Relaxed point defects in SbP3Ga4 (I-42m)

Each is one defect in a periodic cell, named by the atoms that it adds and removes. Nearby atoms may have rearranged, and its site needn't be the most stable one. Unless it was free, the lattice is the bulk crystal's, which may come from another functional.

One P vacancy (Ga24P17Sb6, charge -3), loosely relaxed in r2SCAN+rVV10:
47
Lattice="2.8015 -8.4045 -5.5877 2.8015 8.4045 -5.5877 8.4045 -2.8015 5.5877" pbc="T T T"
Sb 5.591 0.004 -11.143
P 5.641 -2.708 -8.337
P 5.602 2.754 -8.337
Ga 4.308 -4.197 -7.047
Ga 4.542 0.834 -7.013
Ga 6.677 -0.678 -6.816
Sb 8.276 -2.681 -5.718
P 5.612 -5.549 -5.6
Sb 2.956 2.64 -5.64
P 5.595 5.583 -5.573
Sb 2.902 -2.684 -5.481
Sb 8.321 2.718 -5.495
Ga 6.71 0.719 -4.441
Ga 9.885 -1.352 -4.163
Ga 4.525 -0.851 -4.248
Ga 4.33 -6.854 -4.125
Ga 12.485 -4.362 -4.123
Ga 6.91 -4.217 -4.123
Ga 4.266 4.276 -4.077
P 5.631 2.682 -2.912
P 5.627 -8.35 -2.8
P 8.404 -5.558 -2.798
P 5.574 -2.756 -2.813
P 11.173 -2.849 -2.848
P 8.427 -0.06 -2.814
P 2.756 0.02 -2.752
P 11.206 2.782 -2.775
P 8.399 5.594 -2.782
Ga 9.71 -9.695 -1.458
Ga 7.09 -7.033 -1.46
Ga 4.146 -4.119 -1.464
Ga 7.125 -1.544 -1.479
Ga 9.749 1.387 -1.473
Ga 4.095 1.539 -1.486
Ga 7.019 4.05 -1.526
Ga 9.735 -4.116 -1.441
Ga 1.493 -1.495 -1.44
P 8.412 -8.376 0
P 8.415 -2.807 0.032
Sb 5.601 -0.01 -0.018
P 8.4 2.753 -0.04
Ga 9.763 -7.1 1.483
Ga 7.082 -4.136 1.455
Ga 4.088 -1.492 1.477
Ga 9.718 -1.464 1.494
Ga 7.074 1.51 1.468
P 8.399 0.051 2.809

One P vacancy (Ga24P17Sb6, charge +1), loosely relaxed in r2SCAN+rVV10:
47
Lattice="2.8015 -8.4045 -5.5877 2.8015 8.4045 -5.5877 8.4045 -2.8015 5.5877" pbc="T T T"
P 5.578 -2.801 -8.437
Ga 6.717 -1.093 -7.178
Ga 4.54 1.076 -7.151
Ga 4.31 -4.261 -7.044
Sb 2.909 2.637 -5.673
P 5.637 -5.528 -5.577
Sb 8.297 -2.647 -5.646
Sb 2.996 -2.629 -5.51
Sb 8.219 2.623 -5.522
Ga 4.346 -6.868 -4.17
Ga 12.494 -4.329 -4.189
Ga 4.285 4.257 -4.167
Ga 6.947 -4.244 -4.089
Ga 9.932 -1.267 -4.144
Ga 6.577 0.979 -4.091
Ga 4.581 -1.012 -4.025
P 5.625 -8.35 -2.836
P 2.861 -5.601 -2.828
P 8.422 -5.571 -2.756
P 11.215 -2.846 -2.831
P 8.389 -0.06 -2.781
P 2.802 0.047 -2.765
P 5.544 2.785 -2.798
P 11.203 2.778 -2.804
P 8.377 5.603 -2.79
P 5.641 -2.794 -2.738
Ga 9.72 -9.696 -1.49
Ga 4.103 -4.115 -1.452
Ga 1.492 -1.499 -1.49
Ga 9.716 1.449 -1.495
Ga 7.048 4.111 -1.495
Ga 7.092 -7.073 -1.446
Ga 9.739 -4.098 -1.425
Ga 7.128 -1.534 -1.398
Ga 4.079 1.524 -1.418
P 8.461 -8.352 -0.017
P 2.78 -2.801 -0.023
Sb 0.015 0.02 -0.021
Sb 5.596 0.004 0.025
P 8.371 2.775 -0.037
P 8.374 -2.876 0.054
Ga 9.774 -7.037 1.454
Ga 7.005 -4.194 1.478
Ga 4.08 -1.529 1.464
Ga 9.698 -1.509 1.472
Ga 7.096 1.51 1.494
P 8.427 0.032 2.795

One P vacancy (Ga24P17Sb6, charge -1), loosely relaxed in r2SCAN+rVV10:
47
Lattice="2.8015 -8.4045 -5.5877 2.8015 8.4045 -5.5877 8.4045 -2.8015 5.5877" pbc="T T T"
P 5.581 -2.812 -8.488
Ga 6.552 -0.95 -7.234
Ga 4.637 0.948 -7.236
Ga 4.311 -4.21 -7.055
Sb 8.209 -2.557 -5.695
Sb 2.986 2.541 -5.684
P 5.631 -5.502 -5.583
P 5.586 5.563 -5.599
Sb 3.039 -2.552 -5.5
Sb 8.183 2.551 -5.495
Ga 4.345 -6.843 -4.189
Ga 12.454 -4.34 -4.19
Ga 9.904 -1.249 -4.189
Ga 4.271 4.227 -4.166
Ga 6.947 -4.196 -4.101
Ga 4.669 -0.951 -3.951
Ga 6.549 0.912 -3.971
P 5.607 -8.372 -2.874
P 2.837 -5.592 -2.856
P 11.175 -2.811 -2.896
P 8.419 -5.557 -2.779
P 5.56 2.8 -2.768
P 11.208 2.767 -2.781
P 8.374 5.595 -2.79
P 5.637 -2.814 -2.691
P 8.424 -0.069 -2.734
P 2.81 0.025 -2.706
Ga 9.717 -9.689 -1.498
Ga 7.061 -7.067 -1.491
Ga 1.495 -1.505 -1.456
Ga 7.003 4.159 -1.458
Ga 4.114 -4.163 -1.438
Ga 9.761 -4.083 -1.446
Ga 7.161 -1.562 -1.376
Ga 9.771 1.39 -1.447
Ga 4.083 1.552 -1.405
P 8.368 2.771 -0.058
Sb 11.199 -11.193 -0.011
P 8.456 -8.317 -0.047
Sb 5.609 -0.003 0.013
P 8.388 -2.902 0.09
Ga 9.812 -7 1.425
Ga 4.084 -1.521 1.445
Ga 6.988 -4.238 1.486
Ga 9.738 -1.53 1.495
Ga 7.095 1.509 1.485
P 8.438 0.032 2.793

One P vacancy (Ga24P17Sb6, charge -2, atomic moments summing to 0.5 μB), loosely relaxed in r2SCAN+rVV10:
47
Lattice="2.8015 -8.4045 -5.5877 2.8015 8.4045 -5.5877 8.4045 -2.8015 5.5877" pbc="T T T"
P 5.592 -2.8 -8.49
Ga 4.651 0.935 -7.253
Ga 6.523 -0.901 -7.216
Ga 4.321 -4.199 -7.052
Sb 8.197 -2.556 -5.719
Sb 2.996 2.533 -5.693
P 5.639 -5.503 -5.59
Sb 13.991 -2.788 -5.578
P 5.589 5.565 -5.591
Sb 3.05 -2.538 -5.497
Sb 8.212 2.575 -5.468
Ga 4.347 -6.839 -4.184
Ga 12.441 -4.342 -4.177
Ga 9.879 -1.246 -4.192
Ga 4.28 4.209 -4.154
Ga 6.953 -4.199 -4.1
Ga 6.512 0.844 -4.083
Ga 4.664 -0.96 -3.869
P 5.604 -8.361 -2.861
P 2.84 -5.585 -2.854
P 11.16 -2.799 -2.904
P 8.428 -5.551 -2.783
P 8.387 -0.056 -2.768
P 5.589 2.743 -2.809
P 11.198 2.771 -2.782
P 8.38 5.588 -2.788
P 5.644 -2.846 -2.68
P 2.776 0.025 -2.685
Ga 9.721 -9.689 -1.496
Ga 7.064 -7.047 -1.481
Ga 9.757 1.377 -1.453
Ga 6.997 4.13 -1.468
Ga 4.126 -4.173 -1.419
Ga 9.764 -4.072 -1.445
Ga 7.166 -1.564 -1.388
Ga 1.474 -1.511 -1.437
Ga 4.092 1.547 -1.415
P 8.371 2.766 -0.07
P 8.458 -8.317 -0.044
Sb 5.614 -0.009 0.013
P 8.406 -2.881 0.088
Ga 9.819 -6.985 1.424
Ga 7 -4.219 1.477
Ga 4.086 -1.513 1.462
Ga 9.747 -1.517 1.505
Ga 7.101 1.516 1.486
P 8.443 0.041 2.794

One Sb vacancy (Ga24P18Sb5, charge -3), loosely relaxed in r2SCAN+rVV10:
47
Lattice="2.8015 -8.4045 -5.5877 2.8015 8.4045 -5.5877 8.4045 -2.8015 5.5877" pbc="T T T"
P 5.572 -2.657 -8.502
Ga 4.338 -4.264 -7.14
Ga 6.932 -1.327 -7.078
Ga 4.285 1.331 -7.074
P 5.52 -5.672 -5.621
Sb 8.381 -2.847 -5.558
P 11.349 -0.158 -5.564
P 5.601 -0.007 -5.61
Ga 4.044 -7.447 -4.474
Ga 12.7 -3.737 -4.463
Ga 6.852 -4.408 -4.127
Ga 4.293 -1.307 -4.128
Ga 9.884 -1.273 -4.099
Ga 6.892 1.323 -4.148
Ga 4.294 4.411 -4.146
P 2.83 -5.7 -2.888
P 5.639 -8.443 -2.807
P 8.428 -5.648 -2.778
P 5.597 -2.824 -2.803
P 11.172 -2.766 -2.79
P 2.83 0.03 -2.798
P 8.381 0.046 -2.785
P 5.589 2.842 -2.838
P 8.438 5.532 -2.76
Ga 7.197 -7.243 -1.462
Ga 3.997 -4.101 -1.518
Ga 9.714 -4.095 -1.464
Ga 7.09 -1.49 -1.462
Ga 4.112 1.544 -1.494
Ga 9.708 1.587 -1.473
Ga 7.107 4.054 -1.458
Ga 1.198 -0.875 -1.207
Sb 5.62 -5.632 -0.069
P 2.705 -2.644 -0.058
Sb 11.198 -5.631 0
P 8.401 -2.794 0.009
Sb 5.622 0.031 0.026
Sb 11.212 0.053 -0.016
P 8.476 2.876 0.058
Ga 9.68 -7.117 1.54
Ga 7.087 -4.152 1.461
Ga 4.133 -1.55 1.505
Ga 9.736 -1.462 1.476
Ga 7.21 1.465 1.529
P 8.441 -5.504 2.862
P 8.407 -0.126 2.921
Ga 7.255 -2.018 4.498

One Sb vacancy (Ga24P18Sb5, charge +1), loosely relaxed in r2SCAN+rVV10:
47
Lattice="2.8015 -8.4045 -5.5877 2.8015 8.4045 -5.5877 8.4045 -2.8015 5.5877" pbc="T T T"
P 5.631 -2.743 -8.438
P 8.367 -0.041 -8.415
P 5.557 2.769 -8.409
Ga 4.292 -4.262 -7.115
Ga 6.89 -1.303 -7.031
Ga 4.288 1.293 -7.04
P 5.557 -5.623 -5.648
Sb 8.376 -2.841 -5.592
P 5.575 -0.008 -5.569
P 11.23 -0.049 -5.577
Sb 2.803 2.809 -5.59
P 5.591 5.638 -5.553
Ga 4.242 -6.943 -4.193
Ga 12.578 -4.218 -4.211
Ga 6.86 -4.342 -4.112
Ga 4.267 -1.317 -4.096
Ga 9.873 -1.31 -4.126
Ga 6.898 1.297 -4.127
Ga 4.312 4.299 -4.116
P 8.407 -5.618 -2.81
P 5.593 -2.804 -2.798
P 11.241 -2.775 -2.846
P 2.77 0.022 -2.757
P 8.4 0.001 -2.804
P 5.611 2.803 -2.801
P 8.474 5.583 -2.742
Ga 7.111 -7.131 -1.512
Ga 4.088 -4.104 -1.506
Ga 9.728 -4.111 -1.511
Ga 7.111 -1.503 -1.476
Ga 4.12 1.508 -1.479
Ga 9.709 1.495 -1.485
Ga 7.108 4.094 -1.475
Ga 1.449 -1.429 -1.392
Ga 9.848 -9.839 -1.312
Sb 5.606 -5.613 -0.009
Sb 11.204 -5.602 -0.017
P 8.432 -2.801 -0.035
Sb 5.636 0.02 -0.007
P 8.45 2.821 -0.015
Ga 7.125 -4.099 1.445
Ga 9.697 -7.086 1.465
Ga 4.164 -1.494 1.495
Ga 9.712 -1.5 1.457
Ga 7.139 1.492 1.504
P 8.401 -5.562 2.827
P 8.426 -0.061 2.838

One Sb vacancy (Ga24P18Sb5, charge -1), loosely relaxed in r2SCAN+rVV10:
47
Lattice="2.8015 -8.4045 -5.5877 2.8015 8.4045 -5.5877 8.4045 -2.8015 5.5877" pbc="T T T"
P 8.386 -0.078 -8.363
P 5.544 2.765 -8.392
P 5.664 -2.784 -8.323
Ga 4.314 -4.348 -7.062
Ga 6.966 -1.362 -6.953
Ga 4.277 1.345 -6.98
P 11.349 -0.233 -5.646
P 5.6 -0.008 -5.561
Sb 2.827 2.898 -5.569
P 5.38 -5.844 -5.548
Sb 8.373 -2.921 -5.476
Ga 3.837 -7.391 -4.127
Ga 6.754 -4.483 -4.096
Ga 12.977 -3.86 -4.078
Ga 4.263 -1.322 -4.126
Ga 9.924 -1.325 -4.092
Ga 6.907 1.314 -4.11
Ga 4.359 4.394 -4.097
P 8.411 -5.649 -2.792
P 5.568 -2.822 -2.802
P 11.248 -2.761 -2.754
P 2.78 0.036 -2.829
P 8.432 0.034 -2.788
P 5.629 2.84 -2.776
Ga 7.18 -7.242 -1.495
Ga 9.725 -4.112 -1.494
Ga 3.984 -4.043 -1.497
Ga 7.104 -1.493 -1.5
Ga 1.113 -1.103 -1.493
Ga 4.07 1.521 -1.482
Ga 9.726 1.589 -1.466
Ga 7.166 4.124 -1.434
Sb 5.574 -5.64 -0.097
P 2.647 -2.596 -0.065
Sb 11.19 -5.647 -0.015
P 8.415 -2.792 -0.039
Sb 5.673 0.082 -0.021
P 8.651 3.039 0.061
Ga 9.667 -7.166 1.444
Ga 7.06 -4.141 1.374
Ga 4.123 -1.466 1.436
Ga 9.737 -1.449 1.406
Ga 7.242 1.618 1.442
P 8.378 -5.577 2.726
P 5.623 -2.827 2.742
P 8.436 -0.012 2.765
Ga 7.293 -1.693 4.096

One Sb vacancy (Ga24P18Sb5, charge -2, atomic moments summing to 0.6 μB), loosely relaxed in r2SCAN+rVV10:
47
Lattice="2.8015 -8.4045 -5.5877 2.8015 8.4045 -5.5877 8.4045 -2.8015 5.5877" pbc="T T T"
P 5.553 -2.607 -8.58
Ga 4.316 -4.222 -7.174
Ga 6.907 -1.292 -7.122
Ga 4.292 1.318 -7.098
P 5.572 -5.59 -5.669
Sb 2.801 -2.811 -5.588
Sb 8.378 -2.817 -5.609
P 5.592 -0.005 -5.621
P 11.284 -0.083 -5.529
Ga 4.167 -7.315 -4.571
Ga 12.522 -3.855 -4.533
Ga 6.885 1.324 -4.164
Ga 4.275 4.388 -4.168
Ga 6.891 -4.369 -4.138
Ga 4.304 -1.307 -4.12
Ga 9.844 -1.262 -4.098
P 5.627 -8.426 -2.857
P 2.848 -5.718 -2.915
P 5.581 2.84 -2.857
P 8.433 -5.639 -2.785
P 5.616 -2.823 -2.809
P 11.167 -2.764 -2.824
P 2.843 0.023 -2.772
P 8.356 0.045 -2.785
P 8.471 5.521 -2.704
Ga 7.166 -7.201 -1.487
Ga 4.054 -4.135 -1.533
Ga 9.717 -4.097 -1.467
Ga 4.131 1.554 -1.5
Ga 9.714 1.553 -1.482
Ga 7.083 4.033 -1.469
Ga 7.092 -1.497 -1.45
Ga 1.359 -0.992 -1.113
Ga 9.859 -10.323 -0.91
Sb 5.644 -5.622 -0.037
P 8.417 -2.793 0.012
P 2.788 -2.716 -0.023
Sb 5.609 0.015 0.023
Sb 11.199 0.015 -0.017
P 8.411 2.788 0.035
Ga 7.134 -4.141 1.492
Ga 4.168 -1.561 1.532
Ga 9.731 -1.486 1.512
Ga 9.706 -7.091 1.554
Ga 7.172 1.403 1.567
P 8.472 -5.489 2.917
P 8.399 -0.171 2.98

One Sb vacancy (Ga24P18Sb5, charge -4, atomic moments summing to 0.6 μB), loosely relaxed in r2SCAN+rVV10:
47
Lattice="2.8015 -8.4045 -5.5877 2.8015 8.4045 -5.5877 8.4045 -2.8015 5.5877" pbc="T T T"
P 5.594 -2.701 -8.487
Ga 4.359 -4.273 -7.132
Ga 6.938 -1.32 -7.095
Ga 4.283 1.323 -7.102
P 5.526 -5.671 -5.612
Sb 8.4 -2.835 -5.576
P 11.303 -0.099 -5.567
P 5.599 -0.009 -5.618
Sb 2.808 2.824 -5.599
Ga 3.919 -7.412 -4.564
Ga 12.84 -3.781 -4.535
Ga 6.899 1.309 -4.15
Ga 6.861 -4.388 -4.147
Ga 4.271 -1.285 -4.114
Ga 9.904 -1.282 -4.102
Ga 4.311 4.37 -4.134
P 5.597 -8.416 -2.855
P 2.819 -5.677 -2.891
P 8.423 -5.637 -2.79
P 5.588 -2.824 -2.806
P 11.209 -2.801 -2.838
P 2.791 0.004 -2.755
P 8.376 0.013 -2.785
P 5.604 2.814 -2.824
P 8.471 5.583 -2.727
Ga 7.153 -7.226 -1.482
Ga 3.995 -4.107 -1.506
Ga 9.73 -4.087 -1.479
Ga 4.1 1.527 -1.485
Ga 9.696 1.556 -1.472
Ga 7.135 4.069 -1.476
Ga 7.078 -1.506 -1.45
Ga 1.13 -0.958 -1.092
Ga 10.135 -10.279 -1.012
Sb 5.616 -5.618 -0.059
Sb 11.205 -5.629 -0.004
P 8.405 -2.804 0.016
P 2.739 -2.698 -0.029
Sb 5.613 0.021 0.033
P 8.481 2.875 0.036
Ga 9.66 -7.098 1.537
Ga 7.081 -4.14 1.49
Ga 4.131 -1.561 1.524
Ga 9.729 -1.467 1.5
Ga 7.212 1.491 1.495
P 8.425 -5.519 2.875
P 8.407 -0.072 2.893

One Ga vacancy (Ga23P18Sb6, charge -3), relaxed in r2SCAN+rVV10:
47
Lattice="2.8015 -8.4045 -5.5877 2.8015 8.4045 -5.5877 8.4045 -2.8015 5.5877" pbc="T T T"
P 5.596 -2.771 -8.413
Ga 4.378 -4.326 -7.059
Ga 6.983 -1.281 -7.121
Ga 4.332 1.367 -7.115
P 5.467 -5.742 -5.588
Sb 8.365 -2.837 -5.558
P 5.609 -0.007 -5.637
Sb 3.094 -8.101 -5.285
Ga 6.801 -4.422 -4.195
Ga 12.611 -4.191 -4.248
Ga 4.284 -1.306 -4.157
Ga 6.913 1.304 -4.168
Ga 9.917 -1.314 -4.138
Ga 4.309 4.326 -4.123
P 5.56 -8.365 -2.899
P 2.838 -5.656 -2.904
P 8.372 -5.644 -2.815
P 5.572 -2.839 -2.826
P 11.219 -2.809 -2.812
P 2.802 -0.009 -2.795
P 8.399 -0.008 -2.808
P 5.629 2.798 -2.817
Ga 7.075 -7.224 -1.522
Ga 3.999 -4.149 -1.524
Ga 9.705 -4.128 -1.511
Ga 7.065 -1.518 -1.489
Ga 9.705 1.512 -1.47
Ga 4.069 1.565 -1.466
Ga 7.112 4.12 -1.469
Ga 9.813 -9.788 -1.336
Ga 1.421 -1.385 -1.333
Sb 5.615 -5.613 -0.078
P 8.428 -8.395 0.021
Sb 11.186 -5.648 -0.019
P 2.821 -2.785 0.006
P 8.398 -2.818 -0.023
Sb 5.557 -0.02 -0.009
Sb 11.195 -0.015 0.013
P 8.413 2.815 0.004
Ga 7.087 -4.124 1.462
Ga 9.681 -1.507 1.491
Ga 7.099 1.478 1.454
Ga 9.706 -7.115 1.567
Ga 4.086 -1.503 1.568
P 8.4 -5.553 2.829
P 5.658 -2.804 2.82
P 8.392 0.003 2.813

One Ga vacancy (Ga23P18Sb6, charge -2, atomic moments summing to 0.5 μB), relaxed in r2SCAN+rVV10:
47
Lattice="2.8015 -8.4045 -5.5877 2.8015 8.4045 -5.5877 8.4045 -2.8015 5.5877" pbc="T T T"
P 5.618 -2.779 -8.39
Ga 4.349 -4.325 -7.081
Ga 6.978 -1.302 -7.085
Ga 4.303 1.357 -7.088
P 5.435 -5.785 -5.64
P 5.603 -0.009 -5.635
P 11.187 0.003 -5.571
Sb 2.794 2.803 -5.563
Sb 8.336 -2.88 -5.542
Sb 3.133 -8.058 -5.327
Ga 6.756 -4.468 -4.168
Ga 12.637 -4.163 -4.154
Ga 4.288 -1.326 -4.174
Ga 6.907 1.3 -4.163
Ga 9.887 -1.33 -4.129
Ga 4.323 4.33 -4.118
P 5.539 -8.419 -2.903
P 2.784 -5.686 -2.915
P 8.361 -5.659 -2.817
P 5.558 -2.853 -2.826
P 11.196 -2.804 -2.786
P 2.821 -0.007 -2.828
P 8.396 -0.001 -2.801
P 5.641 2.808 -2.811
Ga 7.044 -7.223 -1.537
Ga 4.003 -4.179 -1.539
Ga 9.684 -4.14 -1.506
Ga 7.064 -1.522 -1.494
Ga 4.089 1.54 -1.494
Ga 9.715 1.52 -1.468
Ga 7.121 4.135 -1.464
Ga 9.812 -9.703 -1.353
Ga 1.504 -1.378 -1.353
Sb 5.615 -5.613 -0.065
Sb 11.174 -5.663 -0.027
P 2.844 -2.792 0.008
P 8.396 -2.814 -0.023
Sb 5.578 -0.002 -0.013
P 8.466 2.873 0.005
Ga 7.122 1.523 1.435
Ga 7.098 -4.113 1.471
Ga 9.684 -1.503 1.477
Ga 9.676 -7.116 1.554
Ga 4.117 -1.508 1.563
P 8.416 -5.532 2.848
P 5.69 -2.786 2.849
P 8.392 0.02 2.781

One interstitial P atom (Ga24P19Sb6, charge +1), relaxed in r2SCAN+rVV10:
49
Lattice="2.8015 -8.4045 -5.5877 2.8015 8.4045 -5.5877 8.4045 -2.8015 5.5877" pbc="T T T"
P 5.614 -2.764 -8.365
P 8.11 0.296 -8.294
P 5.519 2.936 -8.324
Ga 4.353 -4.267 -7.056
Ga 6.828 -1.249 -7
Ga 4.295 1.342 -7.038
P 5.489 5.558 -5.663
P 5.614 -5.558 -5.565
Sb 2.825 -2.805 -5.588
Sb 8.453 -2.731 -5.642
Sb 2.939 -8.389 -5.47
P 5.56 0.043 -5.543
Ga 6.98 -4.275 -4.157
Ga 4.177 -6.641 -4.076
Ga 12.542 -4.254 -4.105
Ga 4.296 -1.296 -4.108
Ga 9.94 -1.269 -4.115
Ga 6.91 1.315 -4.105
Ga 4.266 4.27 -4.064
P 8.443 -5.596 -2.816
P 5.641 -2.797 -2.832
P 11.237 -2.768 -2.802
P 2.783 -0.028 -2.785
P 8.419 0.013 -2.798
P 11.187 2.772 -2.828
P 5.599 2.771 -2.744
Ga 7.153 -7.15 -1.524
Ga 4.166 -4.059 -1.462
Ga 9.772 -4.108 -1.5
Ga 7.176 -1.561 -1.529
Ga 1.421 -1.512 -1.532
Ga 9.706 1.512 -1.464
Ga 7.131 4.124 -1.496
Ga 4.024 1.468 -1.42
Ga 9.911 -9.673 -1.325
P 8.438 -8.402 0
Sb 5.62 -5.62 -0.031
P 8.48 -2.807 -0.039
Sb 5.76 -0.01 -0.018
Sb 11.185 0.01 0.017
P 8.465 2.869 -0.012
Ga 7.236 -4.198 1.337
Ga 3.292 -1.191 1.337
Ga 9.688 -7.066 1.465
Ga 9.717 -1.501 1.483
Ga 7.205 1.566 1.472
P 5.332 -1.067 2.268
P 8.482 0.025 2.807
P 6.013 -2.998 2.915

One interstitial P atom (Ga24P19Sb6, charge -1), loosely relaxed in r2SCAN+rVV10:
49
Lattice="2.8015 -8.4045 -5.5877 2.8015 8.4045 -5.5877 8.4045 -2.8015 5.5877" pbc="T T T"
P 4.651 -3.36 -8.857
P 6.507 -2.345 -8.899
P 5.608 2.769 -8.406
Ga 7.089 -1.222 -6.992
Ga 4.264 1.355 -7.016
Ga 4.032 -4.443 -6.943
P 5.547 -5.641 -5.608
Sb 8.452 -2.836 -5.586
P 5.582 -0.033 -5.64
P 11.191 -0.044 -5.588
Sb 8.399 2.764 -5.628
Sb 2.795 2.888 -5.496
Ga 4.662 4.205 -4.253
Ga 6.918 -4.34 -4.181
Ga 6.919 1.208 -4.157
Ga 4.28 -6.986 -4.124
Ga 12.08 -4.264 -4.125
Ga 4.287 -1.31 -4.138
Ga 9.868 -1.28 -4.092
P 5.669 -2.804 -2.891
P 5.605 2.644 -2.86
P 5.724 -8.338 -2.783
P 8.428 -5.576 -2.805
P 2.75 -0.032 -2.804
P 8.394 -0.005 -2.784
P 11.139 2.762 -2.798
P 8.317 5.525 -2.834
P 11.111 -2.707 -2.721
Ga 4.211 -4.13 -1.62
Ga 6.978 4.04 -1.594
Ga 7.189 -7.072 -1.467
Ga 1.458 -1.563 -1.475
Ga 7.08 -1.495 -1.481
Ga 4.034 1.475 -1.501
Ga 9.622 -9.882 -1.418
Ga 9.663 -4.071 -1.433
Ga 9.655 1.52 -1.425
P 2.962 -2.832 -0.191
P 8.203 2.792 -0.105
P 8.354 -2.784 0.017
Sb 5.557 -0.004 -0.03
Sb 11.107 -5.608 0.074
Sb 11.128 5.434 0.101
Ga 4.085 -1.524 1.437
Ga 9.644 -7.155 1.512
Ga 7.059 -4.126 1.454
Ga 9.661 -1.479 1.502
Ga 7.065 1.459 1.469
P 8.208 -0.14 2.841

One interstitial P atom (Ga24P19Sb6, charge -3), relaxed in r2SCAN+rVV10:
49
Lattice="2.8015 -8.4045 -5.5877 2.8015 8.4045 -5.5877 8.4045 -2.8015 5.5877" pbc="T T T"
Sb 5.553 -0.234 -10.959
P 5.607 2.795 -8.369
P 6.113 -2.748 -7.956
Ga 3.908 -4.646 -7.103
Ga 7.235 -1.08 -6.959
Ga 4.251 1.471 -6.866
P 5.542 -5.603 -5.677
Sb 8.524 -2.795 -5.562
P 11.243 -0.066 -5.577
P 5.648 0.04 -5.607
Ga 4.297 -6.912 -4.164
Ga 6.85 -4.239 -4.217
Ga 4.332 -1.33 -4.187
Ga 6.925 1.279 -4.118
Ga 4.288 4.466 -4.1
Ga 10.008 -1.367 -4.048
Ga 12.8 -4.433 -3.55
P 5.445 2.727 -2.988
P 8.396 -5.465 -2.88
P 8.237 5.556 -2.93
P 5.761 -8.248 -2.83
P 5.613 -2.783 -2.821
P 2.808 -0.077 -2.848
P 8.432 -0.035 -2.836
P 11.177 2.776 -2.807
P 11.329 -2.743 -2.649
Ga 6.855 4.082 -1.781
Ga 7.277 -7.046 -1.507
Ga 4.137 -4.108 -1.506
Ga 9.73 -4.066 -1.49
Ga 1.475 -1.524 -1.473
Ga 7.113 -1.469 -1.482
Ga 4.06 1.468 -1.535
Ga 9.554 1.59 -1.486
Ga 9.521 -10.145 -1.284
P 8.336 3.187 -0.388
P 2.862 -2.78 -0.055
Sb 5.64 -5.643 -0.041
Sb 11.18 -5.649 -0.027
P 8.39 -2.818 -0.033
Sb 5.702 0.138 -0.024
Sb 11.022 0.175 0.153
Ga 7.139 1.937 1.211
Ga 4.149 -1.376 1.374
Ga 9.705 -7.106 1.486
Ga 7.078 -4.103 1.453
Ga 9.619 -1.575 1.565
P 9.248 1.859 1.986
P 8.104 -0.571 2.976

One interstitial P atom (Ga24P19Sb6, charge +2, atomic moments summing to 0.5 μB), loosely relaxed in r2SCAN+rVV10:
49
Lattice="2.8015 -8.4045 -5.5877 2.8015 8.4045 -5.5877 8.4045 -2.8015 5.5877" pbc="T T T"
P 5.664 -2.835 -8.359
Ga 4.356 1.299 -7.081
Ga 6.985 -1.205 -6.993
Ga 4.251 -4.342 -6.924
P 5.616 -5.626 -5.553
Sb 8.389 -2.845 -5.576
P 5.579 -0.004 -5.582
P 11.187 -0.009 -5.579
Sb 2.818 2.782 -5.578
Sb 8.39 2.798 -5.581
Ga 4.3 -6.898 -4.092
Ga 6.866 -4.299 -4.084
Ga 12.44 -4.019 -4.074
Ga 4.286 -1.293 -4.091
Ga 9.862 -1.268 -4.129
Ga 6.901 1.294 -4.127
Ga 4.428 4.258 -4.134
P 5.622 -8.392 -2.802
P 2.808 -5.592 -2.795
P 5.593 -2.785 -2.79
P 2.784 -0.004 -2.772
P 8.358 -0.02 -2.81
P 5.611 2.743 -2.776
P 8.353 -5.568 -2.742
P 11.123 -2.711 -2.716
Ga 9.709 1.478 -1.573
Ga 7.049 4.177 -1.585
Ga 4.122 -4.102 -1.474
Ga 1.504 -1.543 -1.47
Ga 7.093 -1.51 -1.458
Ga 4.079 1.49 -1.452
Ga 9.648 -9.746 -1.433
Ga 7.086 -7.104 -1.434
Ga 9.671 -4.096 -1.429
Sb 11.177 -5.576 0.033
P 2.831 -2.802 -0.014
P 8.379 -2.797 0.011
Sb 0.043 0.014 -0.023
Sb 5.59 -0.007 -0.017
P 8.386 2.809 0.055
Ga 9.696 -7.13 1.47
Ga 7.1 -4.115 1.454
Ga 4.101 -1.49 1.458
Ga 9.681 -1.538 1.497
Ga 6.949 1.5 1.538
P 9.756 1.807 1.469
P 8.413 -5.603 2.768
P 5.615 -2.799 2.76
P 8.356 -0.021 2.833

One interstitial Sb atom (Ga24P18Sb7, charge +1), loosely relaxed in r2SCAN+rVV10:
49
Lattice="2.8015 -8.4045 -5.5877 2.8015 8.4045 -5.5877 8.4045 -2.8015 5.5877" pbc="T T T"
P 5.494 -2.742 -8.375
Ga 7.084 -1.378 -7.287
Ga 4.186 1.268 -7.309
Ga 4.292 -4.328 -7.053
Sb 8.378 -2.89 -5.666
P 5.607 -5.625 -5.626
P 11.205 -0.052 -5.637
Sb 5.645 -0.165 -5.49
P 5.07 2.208 -4.917
Ga 4.307 -6.933 -4.193
Ga 12.455 -4.308 -4.181
Ga 9.888 -1.362 -4.23
Ga 6.874 -4.342 -4.115
Ga 4.184 4.515 -4.111
Ga 4.168 -1.529 -3.899
Ga 7.297 1.218 -3.875
P 5.691 -8.396 -2.92
P 2.808 -5.646 -2.87
P 11.104 -2.878 -2.907
P 8.434 -5.623 -2.84
P 2.765 -0.035 -2.756
P 5.566 2.722 -2.82
P 5.583 -2.956 -2.678
P 8.612 -0.169 -2.649
Ga 9.712 -9.735 -1.501
Ga 7.163 -7.136 -1.533
Ga 9.692 -4.135 -1.477
Ga 1.488 -1.523 -1.458
Ga 4.084 1.443 -1.461
Ga 9.778 1.553 -1.501
Ga 7.137 4.079 -1.537
Ga 7.112 -1.594 -1.446
Ga 4.04 -4.296 -1.338
P 8.407 2.757 -0.065
Sb 5.723 -5.691 0.022
Sb 11.178 -5.652 -0.015
P 2.807 -2.798 -0.011
P 8.424 -2.848 0.013
Sb 5.659 -0.02 -0.049
Sb 11.119 -0.039 0.049
Sb 11.185 5.572 -0.026
Ga 9.692 -7.158 1.419
Ga 4.18 -1.526 1.399
Ga 7.128 1.478 1.439
Ga 7.145 -4.131 1.461
Ga 9.664 -1.564 1.52
P 8.453 -5.631 2.761
P 5.633 -2.828 2.752
P 8.403 -0.013 2.782
